Relaxed structures from a DFT study of the aqueous cleavage of the Si-O bond of Si(OH)3-OSiH3 (a cluster model of SiO2) by NH2O⁻; 3 further explicit waters

They can include metastable forms and fragments. Learned potentials proposed many of the starting structures.

The reactants' complex (14 H, 1 N, 8 O and 2 Si atoms, charge -1, singlet), relaxed in B3LYP-D4 in a continuum of water:
25
pbc="F F F"
O -0.552 -0.201 -0.381
Si 0.482 0.992 -0.131
O 1.287 0.774 1.296
O -0.187 2.497 -0.134
O 1.607 1.107 -1.337
Si 2.785 0.258 -2.097
O -0.222 -2.275 1.187
N 0.737 -1.788 2.127
O -3.066 0.151 0.307
O -0.498 -1.454 -2.722
O -2.536 2.636 1.282
H -0.369 -1.499 0.56
H 1.158 -0.143 1.685
H -2.828 1.723 1.022
H 2.766 -1.167 -1.681
H 4.11 0.837 -1.762
H 2.581 0.342 -3.563
H 1.522 -2.446 2.102
H 0.311 -1.89 3.053
H -2.109 -0.016 0.036
H 0.185 -2.134 -2.631
H -1.003 2.61 0.412
H -0.504 -0.981 -1.839
H -3.263 -0.528 0.969
H -2.396 2.593 2.24

The products' complex (14 H, 1 N, 8 O and 2 Si atoms, charge -1, singlet), relaxed in B3LYP-D4 in a continuum of water:
25
pbc="F F F"
O -0.822 -0.983 0.556
Si -2.07 -0.388 -0.279
O -1.966 1.21 -0.551
O -3.527 -0.604 0.444
O 0.988 0.502 1.54
Si 1.103 0.88 3.105
O -2.234 -1.263 -1.693
N -1.074 -1.278 -2.546
O 0.503 2.163 -0.474
O 2.754 -0.708 0.001
O 1.363 0.19 -2.243
H -0.114 -0.373 0.987
H -1.058 1.637 -0.538
H -3.818 -1.509 0.63
H 1.104 2.357 3.337
H 2.356 0.355 3.731
H -0.033 0.327 3.907
H -0.818 -2.268 -2.621
H -1.434 -1.017 -3.469
H 0.86 1.601 -1.202
H 0.745 1.639 0.344
H 2.119 -0.275 0.649
H 2.687 -1.657 0.178
H 1.874 -0.226 -1.509
H 0.512 -0.313 -2.283

An intermediate (14 H, 1 N, 8 O and 2 Si atoms, charge -1, singlet), relaxed in B3LYP-D4 in a continuum of water:
25
pbc="F F F"
O -0.858 -0.805 0.778
Si -0.387 0.649 0.032
O 1.126 0.679 -0.742
O -1.501 1.907 0.026
O 0.373 1.242 1.484
Si 0.158 2.534 2.444
O -1.031 0.022 -1.549
N -2.44 0.156 -1.742
O -0.005 -2.313 -2.49
O 0.911 -2.894 0.154
O 3.026 -1.031 0.231
H -0.708 -0.771 1.735
H -2.868 -0.731 -1.451
H -2.198 1.692 -0.631
H 1.182 2.489 3.522
H -1.18 2.552 3.098
H 0.325 3.825 1.72
H -2.571 0.208 -2.756
H 1.067 0.428 -1.676
H -0.4 -1.454 -2.192
H 0.382 -2.666 -1.662
H 1.739 -2.367 0.209
H 0.222 -2.236 0.399
H 3.254 -0.771 1.136
H 2.384 -0.343 -0.077
